Relaxed crystal structures

Sr9Ni7O21 (R-3c), relaxed in r2SCAN+U:
{"group": "R-3c", "cell": {"a": 9.486, "c": 35.733}, "sites": [["Sr", "18e", 0.3255, 0, 0.25], ["Sr", "36f", 0.0033, 0.3582, 0.3618], ["Ni", "6b", 0, 0, 0], ["Ni", "12c", 0, 0, 0.0683], ["Ni", "12c", 0, 0, 0.1407], ["Ni", "12c", 0, 0, 0.2152], ["O", "18e", 0.8504, 0, 0.25], ["O", "36f", 0.0251, 0.1655, 0.4015], ["O", "36f", 0.0007, 0.1599, 0.3152], ["O", "36f", 0.0191, 0.162, 0.5326]]}

Ni2IO6 (Pnnm), relaxed in r2SCAN+U:
{"group": "Pnnm", "cell": {"a": 4.589, "b": 5.058, "c": 8.421}, "sites": [["Ni", "4e", 0, 0, 0.1843], ["I", "2c", 0, 0.5, 0], ["O", "4g", 0.2143, 0.1859, 0], ["O", "8h", 0.2267, 0.6662, 0.1603]]}

Ni2IO6 (C2), relaxed in r2SCAN+U:
{"group": "C2", "cell": {"a": 5.039, "b": 8.411, "c": 4.456, "beta": 91.4}, "sites": [["Ni", "2a", 0, 0, 0], ["Ni", "2b", 0, 0.6653, 0.5], ["I", "2a", 0, 0.3379, 0], ["O", "4c", 0.1427, 0.1674, 0.2339], ["O", "4c", 0.1649, 0.4888, 0.2438], ["O", "4c", 0.1821, 0.8415, 0.2251]]}
